Relaxed structures from a DFT study of these cases:
- MoOCl4 adsorbed on a full inhibitor layer of butanethiol (bound by BuSH → C4H9S* + ½ H2; 5.6 per nm²) on bare TiN(100)
- the reaction [C4H9S]* + MoOCl4 → Cl* + [C4H9S]MoOCl3 at a full inhibitor layer of butanethiol (bound by BuSH → C4H9S* + ½ H2; 5.6 per nm²) on bare TiN(100)
- the reaction MoOCl4 → MoOCl3* + Cl* at a full inhibitor layer of butanethiol (bound by BuSH → C4H9S* + ½ H2; 5.6 per nm²) on bare TiN(100)
- MoOCl4 adsorbed on a full inhibitor layer of butanethiol (bound by BuSH → C4H9S* + ½ H2; 5.6 per nm²), less one molecule per cell, on bare TiN(100)
- the reaction MoOCl4 → MoOCl3* + Cl* at a full inhibitor layer of butanethiol (bound by BuSH → C4H9S* + ½ H2; 5.6 per nm²), less one molecule per cell, on bare TiN(100)
- the reaction [C4H9S]* + MoOCl4 → Cl* + [C4H9S]MoOCl3* at a full inhibitor layer of butanethiol (bound by BuSH → C4H9S* + ½ H2; 5.6 per nm²), less one molecule per cell, on bare TiN(100)

They can include metastable forms and reference structures, such as a clean host or a free molecule. Learned potentials proposed many of the starting structures, and made any amorphous part.

A slab (C36Cl4H81MoN80OS9Ti80, net moment 0.7 μB), relaxed in r2SCAN+rVV10 with the first 80 atoms held:
292
Lattice="13.3585 0 0 0 13.3585 0 0 0 30" pbc="T T F"
N 0 0 6
N 6.679 0 6
Ti 4.676 0.668 6
Ti 11.355 0.668 6
N 2.672 1.336 6
N 9.351 1.336 6
Ti 0.668 2.004 6
Ti 7.347 2.004 6
N 5.343 2.672 6
N 12.023 2.672 6
Ti 3.34 3.34 6
Ti 10.019 3.34 6
N 1.336 4.008 6
N 8.015 4.008 6
Ti 6.011 4.676 6
Ti 12.691 4.676 6
N 4.008 5.343 6
N 10.687 5.343 6
Ti 2.004 6.011 6
Ti 8.683 6.011 6
N 0 6.679 6
N 6.679 6.679 6
Ti 4.676 7.347 6
Ti 11.355 7.347 6
N 2.672 8.015 6
N 9.351 8.015 6
Ti 0.668 8.683 6
Ti 7.347 8.683 6
N 5.343 9.351 6
N 12.023 9.351 6
Ti 3.34 10.019 6
Ti 10.019 10.019 6
N 1.336 10.687 6
N 8.015 10.687 6
Ti 6.011 11.355 6
Ti 12.691 11.355 6
N 4.008 12.023 6
N 10.687 12.023 6
Ti 2.004 12.691 6
Ti 8.683 12.691 6
Ti 0 0 8.112
Ti 6.679 0 8.112
N 4.676 0.668 8.112
N 11.355 0.668 8.112
Ti 2.672 1.336 8.112
Ti 9.351 1.336 8.112
N 0.668 2.004 8.112
N 7.347 2.004 8.112
Ti 5.343 2.672 8.112
Ti 12.023 2.672 8.112
N 3.34 3.34 8.112
N 10.019 3.34 8.112
Ti 1.336 4.008 8.112
Ti 8.015 4.008 8.112
N 6.011 4.676 8.112
N 12.691 4.676 8.112
Ti 4.008 5.343 8.112
Ti 10.687 5.343 8.112
N 2.004 6.011 8.112
N 8.683 6.011 8.112
Ti 0 6.679 8.112
Ti 6.679 6.679 8.112
N 4.676 7.347 8.112
N 11.355 7.347 8.112
Ti 2.672 8.015 8.112
Ti 9.351 8.015 8.112
N 0.668 8.683 8.112
N 7.347 8.683 8.112
Ti 5.343 9.351 8.112
Ti 12.023 9.351 8.112
N 3.34 10.019 8.112
N 10.019 10.019 8.112
Ti 1.336 10.687 8.112
Ti 8.015 10.687 8.112
N 6.011 11.355 8.112
N 12.691 11.355 8.112
Ti 4.008 12.023 8.112
Ti 10.687 12.023 8.112
N 2.004 12.691 8.112
N 8.683 12.691 8.112
Ti 4.695 0.655 10.214
Ti 11.373 0.671 10.216
N 2.677 1.336 10.236
Ti 0.652 1.997 10.209
Ti 7.362 2.022 10.239
Ti 10.022 3.321 10.243
Ti 5.997 4.661 10.245
Ti 12.7 4.686 10.22
N 10.68 5.347 10.24
Ti 1.981 6.004 10.241
Ti 8.663 6.025 10.209
Ti 4.682 7.334 10.238
Ti 11.338 7.373 10.221
Ti 0.678 8.689 10.222
Ti 7.329 8.678 10.237
Ti 3.332 10 10.233
Ti 10.024 10.033 10.22
Ti 12.677 11.344 10.232
Ti 6.027 11.357 10.221
Ti 2.018 12.665 10.202
Ti 8.674 12.7 10.245
N 6.685 0.013 10.27
N 9.361 1.331 10.279
N 5.342 2.666 10.275
N 12.025 2.68 10.26
Ti 3.338 3.361 10.251
N 1.328 4 10.277
N 8.015 4.015 10.278
N 3.993 5.345 10.282
N 6.671 6.668 10.275
N 13.343 6.692 10.267
N 2.673 7.998 10.276
N 9.337 8.032 10.264
N 5.335 9.353 10.27
N 12.025 9.35 10.266
N 1.331 10.685 10.264
N 8.02 10.683 10.27
N 4.019 12.004 10.259
N 10.682 12.036 10.269
N 0.012 13.341 10.263
N 4.62 0.617 12.247
N 11.447 0.694 12.24
Ti 2.691 1.332 12.217
N 0.712 1.933 12.238
Ti 10.678 5.351 12.223
N 8.725 6.058 12.233
N 10.078 10.059 12.247
N 6.075 11.388 12.248
N 2.08 12.697 12.217
N 7.424 2.041 12.291
N 5.935 4.638 12.307
N 12.648 4.749 12.279
N 1.903 5.978 12.297
N 11.274 7.341 12.28
N 4.727 7.374 12.266
N 0.72 8.71 12.255
N 7.274 8.651 12.296
N 3.27 9.977 12.29
N 12.626 11.327 12.295
N 8.616 12.665 12.296
Ti 6.668 0.04 12.379
Ti 9.389 1.335 12.395
Ti 5.345 2.664 12.395
Ti 12.057 2.664 12.377
N 3.324 3.329 12.434
N 10.035 3.346 12.417
Ti 1.27 4 12.373
Ti 8.024 4.024 12.399
Ti 3.974 5.332 12.407
Ti 6.692 6.646 12.389
Ti 13.325 6.723 12.378
Ti 2.683 7.98 12.38
Ti 9.327 8.06 12.377
Ti 12.032 9.337 12.383
Ti 5.337 9.365 12.385
Ti 1.332 10.705 12.379
Ti 8.025 10.682 12.381
Ti 4.031 11.98 12.365
Ti 10.683 12.054 12.385
Ti 0.035 13.318 12.375
S 10.283 0.124 14.481
S 6.066 1.473 14.515
S 13.296 3.01 14.504
S 7.677 5.415 14.523
S 3.608 6.687 14.517
S 12.938 8.163 14.534
S 8.935 9.498 14.497
S 4.932 10.778 14.493
S 0.976 12.162 14.473
H 3.983 0.293 14.765
H 12.008 4.995 14.903
H 2.771 9.91 15.136
H 8.072 12.749 15.14
H 3.45 2.732 15.205
H 10.381 3.193 15.229
H 1.444 5.839 15.17
H 6.765 8.698 15.195
H 12.162 11.428 15.223
H 5.546 4.576 15.282
H 10.756 7.399 15.264
C 4.596 0.917 15.43
C 12.287 4.131 15.519
C 2.403 5.978 15.685
C 7.722 8.872 15.7
C 3.719 10.087 15.658
C 13.125 11.614 15.713
C 9.02 12.928 15.66
C 6.513 4.751 15.763
C 11.714 7.593 15.761
H 1.905 0.996 16.025
C 3.771 2.055 16.011
H 2.777 4.992 15.973
H 8.092 7.902 16.038
H 4.106 9.111 15.964
C 11.053 3.421 16.064
H 6.904 3.78 16.079
H 0.128 10.659 16.099
H 9.359 11.969 16.06
H 4.951 0.258 16.227
H 12.086 6.648 16.157
H 8.482 1.538 16.33
H 12.927 4.493 16.328
H 12.632 0.233 16.399
H 11.359 2.454 16.478
H 11.118 9.517 16.53
H 7.131 10.777 16.508
H 3.022 11.917 16.544
H 5.955 6.649 16.597
H 1.854 7.847 16.581
C 2.548 1.512 16.746
H 4.388 2.643 16.697
C 8.864 0.605 16.762
H 1.429 3.356 16.755
H 10.104 5.229 16.772
C 12.995 12.647 16.823
C 6.382 5.701 16.943
C 2.249 6.878 16.904
C 11.55 8.583 16.905
C 7.562 9.837 16.868
C 3.522 10.996 16.862
C 10.306 4.214 17.137
H 9.851 0.833 17.178
H 0.627 12.854 17.24
H 9.325 3.749 17.282
H 7.383 5.928 17.33
H 3.241 7.067 17.332
H 12.539 8.828 17.309
H 8.551 10.078 17.273
H 4.499 11.29 17.262
H 2.876 0.762 17.474
C 1.761 2.594 17.461
H 11.078 11.966 17.532
H 6.952 13.285 17.496
H 0.35 6.11 17.557
H 9.689 7.77 17.629
H 5.707 9.008 17.575
H 1.749 9.994 17.556
H 4.517 4.928 17.715
C 7.952 0.145 17.891
C 12.072 12.183 17.943
H 0.876 2.184 17.956
C 1.348 6.279 17.979
C 10.683 8.012 18.025
C 6.696 9.256 17.98
C 2.716 10.316 17.963
C 5.532 5.136 18.078
H 2.366 3.08 18.228
H 1.731 5.297 18.274
H 7.129 8.307 18.311
H 3.232 9.4 18.271
H 12.447 11.236 18.348
H 8.333 12.558 18.297
H 5.94 4.171 18.4
H 12.017 4.73 18.399
H 11.116 7.064 18.361
C 11.035 4.256 18.474
H 7.413 2.111 18.634
H 11.6 0.809 18.676
H 11.194 3.245 18.858
H 10.136 9.922 18.91
H 6.11 11.15 18.883
H 1.951 12.122 18.89
C 7.861 1.182 19
O 4.585 1.802 19.027
H 5.022 7.042 18.987
H 0.822 8.144 18.967
C 11.966 13.211 19.06
H 10.461 4.805 19.222
C 1.235 7.163 19.214
C 10.556 8.959 19.211
C 6.549 10.192 19.171
C 2.5 11.22 19.165
C 5.473 6.085 19.267
H 8.854 1.421 19.391
H 12.941 0.037 19.517
H 6.477 6.292 19.647
H 7.52 10.403 19.626
H 3.448 11.544 19.6
H 2.215 7.319 19.671
H 11.532 9.153 19.661
H 7.251 0.832 19.832
H 11.283 12.884 19.846
H 5.912 9.756 19.943
H 0.592 6.703 19.967
H 9.91 8.54 19.985
H 1.934 10.717 19.952
H 4.891 5.658 20.082
Mo 4.172 1.937 20.631
Cl 2.09 0.908 20.826
Cl 2.962 3.937 20.79
Cl 5.055 0.018 21.595
Cl 5.935 3.101 21.583

A slab (C36Cl4H81MoN80OS9Ti80), relaxed in r2SCAN+rVV10 with the first 80 atoms held:
292
Lattice="13.3585 0 0 0 13.3585 0 0 0 30" pbc="T T F"
N 0 0 6
N 6.679 0 6
Ti 4.676 0.668 6
Ti 11.355 0.668 6
N 2.672 1.336 6
N 9.351 1.336 6
Ti 0.668 2.004 6
Ti 7.347 2.004 6
N 5.343 2.672 6
N 12.023 2.672 6
Ti 3.34 3.34 6
Ti 10.019 3.34 6
N 1.336 4.008 6
N 8.015 4.008 6
Ti 6.011 4.676 6
Ti 12.691 4.676 6
N 4.008 5.343 6
N 10.687 5.343 6
Ti 2.004 6.011 6
Ti 8.683 6.011 6
N 0 6.679 6
N 6.679 6.679 6
Ti 4.676 7.347 6
Ti 11.355 7.347 6
N 2.672 8.015 6
N 9.351 8.015 6
Ti 0.668 8.683 6
Ti 7.347 8.683 6
N 5.343 9.351 6
N 12.023 9.351 6
Ti 3.34 10.019 6
Ti 10.019 10.019 6
N 1.336 10.687 6
N 8.015 10.687 6
Ti 6.011 11.355 6
Ti 12.691 11.355 6
N 4.008 12.023 6
N 10.687 12.023 6
Ti 2.004 12.691 6
Ti 8.683 12.691 6
Ti 0 0 8.112
Ti 6.679 0 8.112
N 4.676 0.668 8.112
N 11.355 0.668 8.112
Ti 2.672 1.336 8.112
Ti 9.351 1.336 8.112
N 0.668 2.004 8.112
N 7.347 2.004 8.112
Ti 5.343 2.672 8.112
Ti 12.023 2.672 8.112
N 3.34 3.34 8.112
N 10.019 3.34 8.112
Ti 1.336 4.008 8.112
Ti 8.015 4.008 8.112
N 6.011 4.676 8.112
N 12.691 4.676 8.112
Ti 4.008 5.343 8.112
Ti 10.687 5.343 8.112
N 2.004 6.011 8.112
N 8.683 6.011 8.112
Ti 0 6.679 8.112
Ti 6.679 6.679 8.112
N 4.676 7.347 8.112
N 11.355 7.347 8.112
Ti 2.672 8.015 8.112
Ti 9.351 8.015 8.112
N 0.668 8.683 8.112
N 7.347 8.683 8.112
Ti 5.343 9.351 8.112
Ti 12.023 9.351 8.112
N 3.34 10.019 8.112
N 10.019 10.019 8.112
Ti 1.336 10.687 8.112
Ti 8.015 10.687 8.112
N 6.011 11.355 8.112
N 12.691 11.355 8.112
Ti 4.008 12.023 8.112
Ti 10.687 12.023 8.112
N 2.004 12.691 8.112
N 8.683 12.691 8.112
Ti 4.666 0.651 10.24
Ti 11.377 0.677 10.23
Ti 0.664 1.981 10.241
Ti 7.349 2 10.22
Ti 3.35 3.336 10.232
Ti 10.005 3.325 10.244
N 1.334 4.003 10.242
Ti 5.994 4.67 10.237
Ti 12.681 4.689 10.216
Ti 1.994 6.024 10.22
Ti 8.694 6.015 10.219
Ti 4.685 7.347 10.227
Ti 11.336 7.342 10.228
Ti 0.678 8.691 10.221
Ti 7.328 8.672 10.234
Ti 3.331 10.008 10.24
Ti 10.033 10.027 10.217
Ti 6.028 11.364 10.222
Ti 12.688 11.359 10.241
Ti 2.019 12.699 10.235
Ti 8.669 12.685 10.234
N 6.675 0.005 10.26
N 2.673 1.34 10.269
N 9.357 1.324 10.278
N 5.344 2.66 10.273
N 12.022 2.682 10.278
N 8.005 4.013 10.266
N 3.997 5.345 10.263
N 10.683 5.332 10.262
N 6.68 6.666 10.267
N 13.347 6.692 10.258
N 2.677 8.008 10.269
N 9.341 8.026 10.262
N 12.029 9.344 10.265
N 5.337 9.357 10.265
N 1.334 10.694 10.267
N 8.02 10.674 10.267
N 4.014 12.007 10.277
N 10.685 12.034 10.262
N 0.013 13.35 10.287
N 11.43 0.713 12.238
Ti 1.334 4.009 12.231
N 8.738 6.045 12.24
N 10.084 10.054 12.239
N 4.644 0.634 12.307
N 7.387 2.033 12.251
Ti 5.344 2.64 12.331
N 9.941 3.302 12.284
N 5.93 4.638 12.289
N 12.738 4.718 12.252
N 1.922 5.991 12.256
N 11.276 7.316 12.278
N 4.732 7.374 12.277
N 7.274 8.646 12.29
N 0.729 8.709 12.262
N 3.273 9.978 12.296
N 12.621 11.32 12.292
N 6.073 11.387 12.255
N 2.077 12.709 12.257
N 8.614 12.653 12.279
Ti 6.679 0.016 12.435
Ti 9.351 1.308 12.382
Ti 2.672 1.359 12.374
N 0.662 2.013 12.38
Ti 12.028 2.704 12.405
N 3.341 3.36 12.352
Ti 8.002 4.028 12.371
Ti 3.997 5.339 12.377
Ti 10.692 5.324 12.376
Ti 6.682 6.656 12.374
Ti 13.336 6.711 12.37
Ti 2.686 7.975 12.37
Ti 9.341 8.037 12.367
Ti 12.038 9.329 12.365
Ti 5.342 9.36 12.387
Ti 1.337 10.688 12.388
Ti 8.028 10.673 12.367
Ti 4.032 11.995 12.378
Ti 10.699 12.029 12.377
Ti 0.042 13.339 12.423
S 10.387 0.012 14.444
S 11.483 4.123 14.501
S 7.621 5.463 14.476
S 3.539 6.592 14.51
S 12.89 8.065 14.504
S 8.97 9.466 14.47
S 5.007 10.676 14.511
S 0.941 12.008 14.492
S 6.616 1.204 14.604
H 9.275 3.256 14.818
Cl 2.872 1.797 14.919
H 1.307 5.778 14.929
H 10.643 7.34 15.019
H 12.323 10.752 15.12
H 5.485 4.684 15.327
H 6.819 8.702 15.261
H 2.901 9.836 15.372
C 10.16 3.321 15.46
C 2.243 5.784 15.504
H 8.393 12.524 15.522
H 10.508 2.306 15.643
C 11.587 7.38 15.574
C 12.966 11.489 15.612
H 2.551 4.749 15.674
C 6.493 4.795 15.739
C 7.815 8.801 15.704
H 4.792 0.16 15.797
Cl 13.083 1.577 15.778
H 11.867 6.35 15.798
C 3.927 9.886 15.752
H 12.377 12.394 15.771
C 9.44 12.645 15.812
H 8.167 7.796 15.944
H 4.283 8.859 15.872
C 5.839 0.364 16.028
H 6.861 3.796 15.987
H 9.856 11.647 15.972
H 6.337 12.757 16.149
H 9.614 5.053 16.634
H 1.858 7.574 16.626
H 11.019 9.172 16.61
H 6.033 6.66 16.696
H 7.326 10.644 16.698
C 9.804 3.986 16.783
C 2.045 6.512 16.826
H 9.096 1.101 16.915
C 11.437 8.19 16.85
C 7.789 9.682 16.945
H 0.337 9.908 16.882
C 0.14 10.982 16.948
H 3.522 11.622 16.949
C 6.498 5.704 16.961
C 9.61 0.145 17.058
Mo 1.621 1.5 17.078
H 5.443 2.157 17.138
H 8.847 3.55 17.104
H 13.324 6.07 17.096
C 3.995 10.645 17.069
H 10.673 0.383 17.183
H 7.536 5.923 17.239
H 8.818 9.903 17.249
H 1.094 11.462 17.166
C 5.974 1.212 17.284
H 12.425 8.363 17.287
H 5.043 10.841 17.32
H 7.03 1.464 17.444
H 2.977 6.46 17.403
O 2.182 13.34 17.431
H 9.577 7.293 17.471
C 0.898 5.938 17.65
H 11.747 4.312 17.67
H 1.034 4.861 17.773
H 6.032 8.789 17.8
H 11.126 2.703 17.884
Cl 3.036 3.122 17.897
C 10.828 3.755 17.886
H 4.743 4.893 17.869
C 10.577 7.472 17.881
H 11.567 10.806 17.889
H 2.307 9.643 17.958
C 5.779 5.085 18.15
H 11.014 6.486 18.06
C 7.056 9.025 18.106
C 12.526 11.298 18.08
H 12.328 12.376 18.072
C 3.339 9.89 18.222
H 8.026 12.647 18.24
H 7.531 8.065 18.33
C 9.102 12.828 18.324
H 4.366 0.298 18.378
H 6.221 4.106 18.367
H 3.849 8.929 18.369
H 9.571 11.843 18.42
C 5.429 0.505 18.52
H 5.914 12.886 18.62
Cl 0.278 1.861 18.946
H 0.649 7.67 18.936
C 0.79 6.588 19.021
H 10.08 9.235 19.048
H 5.333 6.916 19.23
C 10.476 8.228 19.197
H 6.56 10.849 19.171
C 10.292 4.119 19.264
H 9.979 5.164 19.319
C 5.815 5.95 19.402
C 7.037 9.885 19.36
H 2.86 11.656 19.377
H 8.952 1.291 19.483
H 9.419 3.51 19.512
H 13.351 9.851 19.48
C 3.36 10.695 19.515
C 13.055 10.903 19.45
C 9.405 0.3 19.562
H 13.312 6.177 19.59
H 1.7 6.42 19.602
H 10.483 0.444 19.679
H 5.114 2.27 19.733
H 6.843 6.144 19.722
H 11.458 8.328 19.664
H 8.05 10.087 19.716
H 0.571 11.502 19.708
C 5.632 1.311 19.795
H 4.383 10.902 19.834
H 9.82 7.715 19.904
H 6.692 1.511 19.971
H 11.045 3.952 20.037
H 5.296 5.461 20.228
H 6.49 9.394 20.168
H 12.302 11.06 20.226
H 2.856 10.164 20.325
H 9.021 13.188 20.469
H 5.244 0.78 20.666

A slab (C36Cl4H81MoN80OS9Ti80, net moment 1 μB), relaxed in r2SCAN+rVV10 with the first 80 atoms held:
292
Lattice="13.3585 0 0 0 13.3585 0 0 0 30" pbc="T T F"
N 0 0 6
N 6.679 0 6
Ti 4.676 0.668 6
Ti 11.355 0.668 6
N 2.672 1.336 6
N 9.351 1.336 6
Ti 0.668 2.004 6
Ti 7.347 2.004 6
N 5.343 2.672 6
N 12.023 2.672 6
Ti 3.34 3.34 6
Ti 10.019 3.34 6
N 1.336 4.008 6
N 8.015 4.008 6
Ti 6.011 4.676 6
Ti 12.691 4.676 6
N 4.008 5.343 6
N 10.687 5.343 6
Ti 2.004 6.011 6
Ti 8.683 6.011 6
N 0 6.679 6
N 6.679 6.679 6
Ti 4.676 7.347 6
Ti 11.355 7.347 6
N 2.672 8.015 6
N 9.351 8.015 6
Ti 0.668 8.683 6
Ti 7.347 8.683 6
N 5.343 9.351 6
N 12.023 9.351 6
Ti 3.34 10.019 6
Ti 10.019 10.019 6
N 1.336 10.687 6
N 8.015 10.687 6
Ti 6.011 11.355 6
Ti 12.691 11.355 6
N 4.008 12.023 6
N 10.687 12.023 6
Ti 2.004 12.691 6
Ti 8.683 12.691 6
Ti 0 0 8.112
Ti 6.679 0 8.112
N 4.676 0.668 8.112
N 11.355 0.668 8.112
Ti 2.672 1.336 8.112
Ti 9.351 1.336 8.112
N 0.668 2.004 8.112
N 7.347 2.004 8.112
Ti 5.343 2.672 8.112
Ti 12.023 2.672 8.112
N 3.34 3.34 8.112
N 10.019 3.34 8.112
Ti 1.336 4.008 8.112
Ti 8.015 4.008 8.112
N 6.011 4.676 8.112
N 12.691 4.676 8.112
Ti 4.008 5.343 8.112
Ti 10.687 5.343 8.112
N 2.004 6.011 8.112
N 8.683 6.011 8.112
Ti 0 6.679 8.112
Ti 6.679 6.679 8.112
N 4.676 7.347 8.112
N 11.355 7.347 8.112
Ti 2.672 8.015 8.112
Ti 9.351 8.015 8.112
N 0.668 8.683 8.112
N 7.347 8.683 8.112
Ti 5.343 9.351 8.112
Ti 12.023 9.351 8.112
N 3.34 10.019 8.112
N 10.019 10.019 8.112
Ti 1.336 10.687 8.112
Ti 8.015 10.687 8.112
N 6.011 11.355 8.112
N 12.691 11.355 8.112
Ti 4.008 12.023 8.112
Ti 10.687 12.023 8.112
N 2.004 12.691 8.112
N 8.683 12.691 8.112
Ti 4.669 0.652 10.24
Ti 11.376 0.677 10.228
Ti 0.662 1.983 10.241
Ti 7.349 2.001 10.221
Ti 3.349 3.338 10.232
Ti 10.006 3.326 10.241
N 1.333 4.004 10.241
Ti 5.995 4.67 10.234
Ti 12.68 4.688 10.214
Ti 1.995 6.024 10.218
Ti 8.693 6.015 10.218
Ti 4.685 7.347 10.226
Ti 11.337 7.342 10.226
Ti 0.678 8.691 10.22
Ti 7.33 8.673 10.231
Ti 3.331 10.007 10.238
Ti 10.033 10.026 10.215
Ti 6.027 11.362 10.222
Ti 12.688 11.359 10.238
Ti 2.018 12.696 10.232
Ti 8.67 12.685 10.232
N 6.676 0.004 10.262
N 2.673 1.34 10.269
N 9.356 1.325 10.278
N 5.343 2.66 10.274
N 12.022 2.682 10.277
N 8.005 4.013 10.266
N 3.997 5.346 10.264
N 10.682 5.333 10.263
N 6.68 6.667 10.268
N 13.347 6.691 10.259
N 2.677 8.008 10.269
N 9.341 8.025 10.262
N 12.029 9.344 10.266
N 5.337 9.357 10.266
N 1.334 10.694 10.267
N 8.02 10.675 10.267
N 4.014 12.008 10.277
N 10.686 12.033 10.262
N 0.012 13.35 10.286
N 11.428 0.711 12.238
Ti 1.332 4.01 12.231
N 8.737 6.044 12.239
N 10.083 10.053 12.238
N 4.643 0.635 12.308
N 7.386 2.033 12.251
Ti 5.344 2.641 12.335
N 9.942 3.302 12.284
N 5.932 4.639 12.287
N 12.737 4.717 12.251
N 1.924 5.991 12.255
N 11.278 7.316 12.277
N 4.731 7.373 12.277
N 7.277 8.646 12.288
N 0.728 8.709 12.262
N 3.275 9.979 12.294
N 12.624 11.319 12.29
N 6.072 11.385 12.255
N 2.075 12.707 12.256
N 8.618 12.653 12.28
Ti 6.679 0.015 12.429
Ti 9.352 1.307 12.381
Ti 2.672 1.358 12.359
N 0.66 2.01 12.382
Ti 12.024 2.703 12.401
N 3.34 3.359 12.355
Ti 8.001 4.029 12.372
Ti 3.995 5.339 12.379
Ti 10.693 5.321 12.377
Ti 6.681 6.656 12.374
Ti 13.335 6.712 12.369
Ti 2.687 7.974 12.37
Ti 9.34 8.038 12.367
Ti 12.038 9.328 12.367
Ti 5.341 9.361 12.388
Ti 1.335 10.69 12.386
Ti 8.029 10.671 12.37
Ti 4.031 11.994 12.376
Ti 10.696 12.03 12.375
Ti 0.039 13.337 12.416
S 10.393 0.014 14.45
S 11.489 4.116 14.507
S 7.623 5.46 14.478
S 3.543 6.585 14.516
S 12.893 8.066 14.508
S 8.972 9.465 14.474
S 5.01 10.671 14.517
S 0.942 12.015 14.498
S 6.611 1.207 14.603
H 9.281 3.254 14.829
H 1.311 5.775 14.935
Cl 2.847 1.868 14.954
H 10.646 7.349 15.024
H 12.325 10.762 15.133
H 5.491 4.674 15.326
H 6.823 8.703 15.269
H 2.908 9.824 15.376
C 10.165 3.318 15.47
C 2.247 5.775 15.509
H 8.397 12.538 15.529
C 11.591 7.38 15.578
C 12.972 11.495 15.625
H 10.509 2.302 15.652
H 2.552 4.738 15.673
C 6.498 4.787 15.74
C 7.82 8.798 15.71
H 4.773 0.182 15.791
Cl 13.084 1.595 15.825
H 11.865 6.347 15.794
C 3.934 9.875 15.757
H 12.385 12.4 15.792
C 9.445 12.647 15.818
H 8.17 7.792 15.946
H 4.292 8.849 15.874
C 5.824 0.369 16.022
H 6.869 3.79 15.988
H 9.853 11.645 15.972
H 6.306 12.753 16.136
H 9.628 5.052 16.644
H 1.881 7.562 16.643
H 11.033 9.169 16.623
H 6.028 6.65 16.699
H 7.338 10.639 16.711
C 9.814 3.984 16.792
C 2.053 6.497 16.836
H 9.116 1.099 16.934
C 11.447 8.183 16.858
H 0.344 9.903 16.882
C 6.498 5.696 16.962
C 7.799 9.675 16.953
C 0.15 10.978 16.956
H 3.524 11.605 16.957
C 9.625 0.139 17.068
Mo 1.625 1.5 17.108
H 8.854 3.553 17.113
H 13.321 6.1 17.094
C 4 10.63 17.075
H 10.689 0.37 17.193
H 5.446 2.155 17.15
H 7.534 5.92 17.242
H 1.105 11.452 17.177
C 5.974 1.207 17.283
H 12.436 8.35 17.295
H 8.829 9.893 17.256
H 5.048 10.83 17.327
H 7.033 1.454 17.433
H 2.979 6.427 17.419
O 2.207 13.337 17.408
H 9.582 7.295 17.475
C 0.891 5.933 17.645
H 11.757 4.301 17.683
H 0.997 4.849 17.743
H 6.042 8.783 17.81
H 11.125 2.695 17.898
C 10.835 3.749 17.898
H 4.748 4.869 17.864
C 10.583 7.466 17.886
H 11.574 10.807 17.893
Cl 3.026 3.107 17.969
H 2.316 9.621 17.964
C 5.781 5.071 18.149
H 11.013 6.476 18.058
C 7.068 9.016 18.115
C 12.539 11.286 18.093
H 12.35 12.366 18.102
C 3.348 9.87 18.227
H 7.541 8.055 18.335
H 8.039 12.644 18.25
C 9.116 12.818 18.332
H 4.377 0.288 18.395
H 6.232 4.097 18.368
H 3.86 8.91 18.368
H 9.579 11.829 18.421
C 5.442 0.493 18.522
H 5.927 12.873 18.608
Cl 0.278 1.778 18.985
C 0.797 6.557 19.029
H 0.707 7.646 18.966
H 10.109 9.228 19.063
H 5.315 6.899 19.226
C 10.487 8.213 19.207
H 6.579 10.838 19.187
C 10.298 4.118 19.274
H 9.988 5.164 19.327
C 5.804 5.937 19.4
C 7.053 9.872 19.372
H 2.865 11.629 19.392
H 8.988 1.278 19.499
H 9.421 3.512 19.52
H 13.346 9.808 19.467
C 3.37 10.67 19.522
C 13.063 10.864 19.456
C 9.428 0.281 19.574
H 13.292 6.178 19.581
H 1.691 6.334 19.616
H 10.507 0.41 19.694
H 6.829 6.141 19.724
H 11.468 8.294 19.68
H 8.067 10.07 19.726
H 0.587 11.446 19.724
C 5.666 1.29 19.799
H 5.151 2.252 19.752
H 4.394 10.88 19.838
H 9.82 7.706 19.908
H 6.729 1.484 19.962
H 11.047 3.948 20.05
H 5.285 5.445 20.225
H 6.506 9.381 20.179
H 12.313 11.016 20.236
H 2.873 10.133 20.333
H 9.038 13.169 20.479
H 5.288 0.754 20.672
